Relaxed structures from a DFT study of MeCHO adsorbed on bare Cu2O(111)

They can include metastable forms and reference structures, such as a clean host or a free molecule. Learned potentials proposed many of the starting structures, and made any amorphous part.

A slab (C2Cu64H4O33), relaxed in r2SCAN+rVV10 with the first 48 atoms held:
103
Lattice="11.9648 0 0 -5.9824 10.3618 0 0 0 30" pbc="T T F"
O 3.5 1.739 5
O 9.482 1.739 5
O 0.509 6.92 5
O 6.491 6.92 5
Cu -1.04 2.603 5.627
Cu 4.942 2.603 5.627
Cu -4.031 7.784 5.627
Cu 1.951 7.784 5.627
Cu 3.378 0.077 5.687
Cu 9.361 0.077 5.687
Cu 2.124 2.662 5.716
Cu 8.107 2.662 5.716
Cu 0.387 5.258 5.687
Cu 6.369 5.258 5.687
Cu -0.867 7.843 5.716
Cu 5.116 7.843 5.716
O 0.505 3.472 6.111
O 6.487 3.472 6.111
O -2.486 8.653 6.111
O 3.496 8.653 6.111
Cu -2.011 4.684 6.224
Cu 3.971 4.684 6.224
Cu -5.002 9.865 6.224
Cu 0.98 9.865 6.224
O -0.15 0.395 7.472
O 5.833 0.395 7.472
O -3.141 5.576 7.472
O 2.841 5.576 7.472
Cu 0.05 3.676 7.914
Cu 6.032 3.676 7.914
Cu -2.941 8.857 7.914
Cu 3.041 8.857 7.914
Cu 1.334 1.229 8.211
Cu 4.325 1.218 8.158
Cu 7.316 1.229 8.211
Cu 10.307 1.218 8.158
Cu -1.658 6.41 8.211
Cu 1.334 6.399 8.158
Cu 4.325 6.41 8.211
Cu 7.316 6.399 8.158
Cu 2.772 3.872 8.253
Cu 8.754 3.872 8.253
Cu -0.219 9.053 8.253
Cu 5.763 9.053 8.253
O 2.842 2.11 8.836
O 8.824 2.11 8.836
O -0.149 7.291 8.836
O 5.833 7.291 8.836
O -0.249 3.804 9.739
O 5.743 3.793 9.738
O 2.732 8.904 9.741
O -3.229 9.007 9.739
Cu 7.247 4.735 10.292
Cu 1.245 9.867 10.286
Cu 4.238 9.854 10.271
Cu -0.252 2.084 10.433
Cu 5.763 2.074 10.436
Cu -1.718 4.73 10.371
Cu 2.763 7.186 10.443
Cu -3.209 7.287 10.431
Cu -4.715 9.898 10.399
Cu -1.729 9.86 10.432
Cu 1.26 4.613 10.461
Cu 4.25 4.61 10.461
Cu 8.794 1.775 10.661
Cu 2.779 2.011 10.662
Cu 5.826 7.04 10.672
Cu -0.188 7.114 10.666
O 11.693 0.347 11.048
O 5.765 0.348 11.091
O 8.745 5.558 11.064
O 2.762 5.469 11.159
Cu 8.577 4.144 12.319
Cu 5.472 9.396 12.382
O 8.832 1.206 12.451
O 2.717 1.941 12.498
O 5.922 6.619 12.493
O -0.251 6.904 12.507
Cu 0.29 9.625 12.559
Cu 2.707 0.112 12.745
Cu 1.081 2.758 12.733
Cu 4.393 2.647 12.805
Cu -0.37 5.093 12.825
Cu 7.317 7.794 12.802
Cu -1.728 7.979 12.776
Cu 10.176 2.395 12.887
Cu 6.056 4.812 12.873
Cu 7.36 2.198 12.952
Cu 2.699 5.062 12.956
Cu 2.867 9.8 12.994
Cu 4.367 7.413 13.066
Cu 1.366 7.559 13.074
O -3.241 8.78 13.351
O -0.436 3.415 13.489
O 5.963 3.143 13.553
O 2.903 8.169 13.79
O 2.797 4.731 14.797
H 0.964 3.948 15.134
C 1.959 4.205 15.533
C 2.265 3.891 16.941
H 2.143 2.813 17.088
H 3.272 4.2 17.211
H 1.522 4.366 17.588

A slab (C2Cu64H4O33), relaxed in r2SCAN+rVV10 with the first 48 atoms held:
103
Lattice="11.9648 0 0 -5.9824 10.3618 0 0 0 30" pbc="T T F"
O 3.5 1.739 5
O 9.482 1.739 5
O 0.509 6.92 5
O 6.491 6.92 5
Cu -1.04 2.603 5.627
Cu 4.942 2.603 5.627
Cu -4.031 7.784 5.627
Cu 1.951 7.784 5.627
Cu 3.378 0.077 5.687
Cu 9.361 0.077 5.687
Cu 2.124 2.662 5.716
Cu 8.107 2.662 5.716
Cu 0.387 5.258 5.687
Cu 6.369 5.258 5.687
Cu -0.867 7.843 5.716
Cu 5.116 7.843 5.716
O 0.505 3.472 6.111
O 6.487 3.472 6.111
O -2.486 8.653 6.111
O 3.496 8.653 6.111
Cu -2.011 4.684 6.224
Cu 3.971 4.684 6.224
Cu -5.002 9.865 6.224
Cu 0.98 9.865 6.224
O -0.15 0.395 7.472
O 5.833 0.395 7.472
O -3.141 5.576 7.472
O 2.841 5.576 7.472
Cu 0.05 3.676 7.914
Cu 6.032 3.676 7.914
Cu -2.941 8.857 7.914
Cu 3.041 8.857 7.914
Cu 1.334 1.229 8.211
Cu 4.325 1.218 8.158
Cu 7.316 1.229 8.211
Cu 10.307 1.218 8.158
Cu -1.658 6.41 8.211
Cu 1.334 6.399 8.158
Cu 4.325 6.41 8.211
Cu 7.316 6.399 8.158
Cu 2.772 3.872 8.253
Cu 8.754 3.872 8.253
Cu -0.219 9.053 8.253
Cu 5.763 9.053 8.253
O 2.842 2.11 8.836
O 8.824 2.11 8.836
O -0.149 7.291 8.836
O 5.833 7.291 8.836
O -0.258 3.8 9.736
O 5.744 3.796 9.741
O 2.738 8.893 9.741
O -3.237 9.018 9.738
Cu -1.733 4.745 10.331
Cu 7.238 4.718 10.336
Cu 4.244 9.848 10.268
Cu 1.259 9.867 10.281
Cu -0.251 2.082 10.438
Cu 5.775 2.076 10.434
Cu 2.755 7.173 10.443
Cu -3.219 7.299 10.428
Cu -4.724 9.89 10.424
Cu -1.735 9.881 10.41
Cu 1.254 4.597 10.461
Cu 4.247 4.609 10.467
Cu 8.758 1.762 10.657
Cu 2.778 2.02 10.663
Cu -0.229 7.061 10.668
Cu 5.807 7.084 10.668
O 5.771 0.348 11.075
O 11.688 0.348 11.064
O 8.727 5.569 11.057
O 2.747 5.457 11.163
Cu 8.786 4.168 12.337
O 8.72 1.185 12.444
Cu 0.148 9.46 12.447
O 2.749 1.964 12.499
O -0.355 6.719 12.497
O 5.87 6.771 12.501
Cu 5.351 9.492 12.463
Cu 2.76 0.136 12.747
Cu 1.09 2.708 12.796
Cu 4.414 2.716 12.753
Cu 6.009 4.96 12.829
Cu -1.769 7.87 12.793
Cu 7.3 7.906 12.793
Cu 7.335 2.31 12.912
Cu 10.129 2.272 12.933
Cu -0.521 4.916 12.867
Cu 2.794 5.047 12.96
Cu 2.746 9.771 12.97
Cu 1.238 7.446 13.057
Cu 4.263 7.468 13.05
O -3.205 8.804 13.356
O -0.467 3.247 13.545
O 5.958 3.29 13.52
O 2.747 8.135 13.759
O 2.739 4.741 14.806
H 4.607 4.037 15.124
C 3.614 4.276 15.538
C 3.363 4.015 16.968
H 3.56 2.958 17.171
H 2.346 4.276 17.251
H 4.089 4.575 17.566

A slab (C2Cu64H4O33), relaxed in r2SCAN+rVV10 with the first 48 atoms held:
103
Lattice="11.9648 0 0 -5.9824 10.3618 0 0 0 30" pbc="T T F"
O 3.5 1.739 5
O 9.482 1.739 5
O 0.509 6.92 5
O 6.491 6.92 5
Cu -1.04 2.603 5.627
Cu 4.942 2.603 5.627
Cu -4.031 7.784 5.627
Cu 1.951 7.784 5.627
Cu 3.378 0.077 5.687
Cu 9.361 0.077 5.687
Cu 2.124 2.662 5.716
Cu 8.107 2.662 5.716
Cu 0.387 5.258 5.687
Cu 6.369 5.258 5.687
Cu -0.867 7.843 5.716
Cu 5.116 7.843 5.716
O 0.505 3.472 6.111
O 6.487 3.472 6.111
O -2.486 8.653 6.111
O 3.496 8.653 6.111
Cu -2.011 4.684 6.224
Cu 3.971 4.684 6.224
Cu -5.002 9.865 6.224
Cu 0.98 9.865 6.224
O -0.15 0.395 7.472
O 5.833 0.395 7.472
O -3.141 5.576 7.472
O 2.841 5.576 7.472
Cu 0.05 3.676 7.914
Cu 6.032 3.676 7.914
Cu -2.941 8.857 7.914
Cu 3.041 8.857 7.914
Cu 1.334 1.229 8.211
Cu 4.325 1.218 8.158
Cu 7.316 1.229 8.211
Cu 10.307 1.218 8.158
Cu -1.658 6.41 8.211
Cu 1.334 6.399 8.158
Cu 4.325 6.41 8.211
Cu 7.316 6.399 8.158
Cu 2.772 3.872 8.253
Cu 8.754 3.872 8.253
Cu -0.219 9.053 8.253
Cu 5.763 9.053 8.253
O 2.842 2.11 8.836
O 8.824 2.11 8.836
O -0.149 7.291 8.836
O 5.833 7.291 8.836
O 5.724 3.721 9.741
O -0.239 3.831 9.739
O -3.244 8.984 9.738
O 2.753 8.979 9.738
Cu 4.239 4.685 10.287
Cu 7.23 4.673 10.269
Cu 4.255 9.919 10.297
Cu 5.752 2.002 10.442
Cu -0.22 2.112 10.432
Cu -1.725 4.718 10.404
Cu 1.261 4.686 10.428
Cu -3.245 7.264 10.434
Cu 2.775 7.261 10.438
Cu -4.713 9.912 10.368
Cu -1.734 9.791 10.46
Cu 1.258 9.793 10.462
Cu 2.792 1.929 10.665
Cu 8.811 1.866 10.672
Cu 5.796 6.956 10.661
Cu -0.211 7.198 10.662
O 11.735 0.384 11.064
O 2.776 5.534 11.086
O 8.701 5.529 11.052
O 5.749 0.285 11.158
Cu 5.597 9.336 12.326
Cu 8.435 4.232 12.396
O 8.902 1.463 12.495
O 2.714 1.702 12.505
Cu 3.249 4.424 12.545
O 5.821 6.39 12.452
O -0.269 7.136 12.498
Cu -0.277 5.308 12.746
Cu -1.909 7.94 12.743
Cu 10.3 2.636 12.801
Cu 1.248 2.791 12.78
Cu 1.402 7.849 12.809
Cu -3.39 10.254 12.825
Cu 7.174 7.566 12.894
Cu 3.06 10.019 12.875
Cu 5.835 4.619 12.987
Cu 4.361 7.399 12.951
Cu -0.292 10.247 12.957
Cu 7.337 2.242 13.062
Cu 4.329 2.366 13.066
O -0.254 3.614 13.352
O -3.434 8.578 13.499
O 2.971 8.351 13.557
O 5.863 2.986 13.78
O -0.219 9.961 14.806
H -2.075 9.231 15.141
C -1.085 9.495 15.549
C -0.824 9.264 16.982
H -0.984 8.203 17.199
H 0.183 9.564 17.26
H -1.569 9.805 17.573

A slab (C2Cu64H4O33), relaxed in r2SCAN+rVV10 with the first 48 atoms held:
103
Lattice="11.9648 0 0 -5.9824 10.3618 0 0 0 30" pbc="T T F"
O 3.5 1.739 5
O 9.482 1.739 5
O 0.509 6.92 5
O 6.491 6.92 5
Cu -1.04 2.603 5.627
Cu 4.942 2.603 5.627
Cu -4.031 7.784 5.627
Cu 1.951 7.784 5.627
Cu 3.378 0.077 5.687
Cu 9.361 0.077 5.687
Cu 2.124 2.662 5.716
Cu 8.107 2.662 5.716
Cu 0.387 5.258 5.687
Cu 6.369 5.258 5.687
Cu -0.867 7.843 5.716
Cu 5.116 7.843 5.716
O 0.505 3.472 6.111
O 6.487 3.472 6.111
O -2.486 8.653 6.111
O 3.496 8.653 6.111
Cu -2.011 4.684 6.224
Cu 3.971 4.684 6.224
Cu -5.002 9.865 6.224
Cu 0.98 9.865 6.224
O -0.15 0.395 7.472
O 5.833 0.395 7.472
O -3.141 5.576 7.472
O 2.841 5.576 7.472
Cu 0.05 3.676 7.914
Cu 6.032 3.676 7.914
Cu -2.941 8.857 7.914
Cu 3.041 8.857 7.914
Cu 1.334 1.229 8.211
Cu 4.325 1.218 8.158
Cu 7.316 1.229 8.211
Cu 10.307 1.218 8.158
Cu -1.658 6.41 8.211
Cu 1.334 6.399 8.158
Cu 4.325 6.41 8.211
Cu 7.316 6.399 8.158
Cu 2.772 3.872 8.253
Cu 8.754 3.872 8.253
Cu -0.219 9.053 8.253
Cu 5.763 9.053 8.253
O 2.842 2.11 8.836
O 8.824 2.11 8.836
O -0.149 7.291 8.836
O 5.833 7.291 8.836
O -0.256 3.752 9.743
O 5.704 3.83 9.728
O -3.208 8.956 9.74
O 2.778 9.022 9.747
Cu -1.765 4.662 10.305
Cu 1.247 4.715 10.261
Cu -1.707 9.919 10.276
Cu -0.198 2.032 10.433
Cu 5.751 2.119 10.441
Cu 7.207 4.652 10.441
Cu 4.245 4.762 10.382
Cu -3.234 7.229 10.415
Cu 2.757 7.306 10.45
Cu -4.698 9.787 10.447
Cu 1.295 9.915 10.384
Cu 4.294 9.854 10.425
Cu 2.832 1.816 10.679
Cu 8.753 2.061 10.663
Cu -0.081 7.02 10.671
Cu 5.763 7.234 10.667
O -0.18 0.317 11.132
O 5.78 0.384 11.058
O 8.722 5.501 11.075
O 2.718 5.569 11.056
Cu 2.496 4.181 12.323
Cu -0.452 9.36 12.327
O 2.924 1.331 12.494
O 8.713 2.013 12.509
O 0.082 6.52 12.478
O 5.671 7.22 12.508
Cu 7.139 2.953 12.738
Cu -2.45 4.912 12.698
Cu 5.59 5.385 12.732
Cu 4.263 2.569 12.807
Cu 7.42 7.736 12.803
Cu 4.113 8.155 12.806
Cu 11.222 0.081 12.943
Cu 8.736 0.206 12.869
Cu 1.352 7.802 12.86
Cu -2.867 9.882 12.885
Cu 10.363 2.632 13.022
Cu 0.016 4.764 13.032
Cu -1.491 7.329 12.988
Cu 1.427 2.242 13.114
O 5.587 3.679 13.311
O -2.955 8.191 13.536
O 2.622 8.896 13.518
O -0.028 3.114 13.764
O 0.686 0.218 14.233
C 11.605 0.128 14.97
H 11.131 1.067 15.294
H 5.775 8.378 15.27
C 5.289 9.246 15.717
H 4.209 9.097 15.759
H 5.651 9.36 16.747
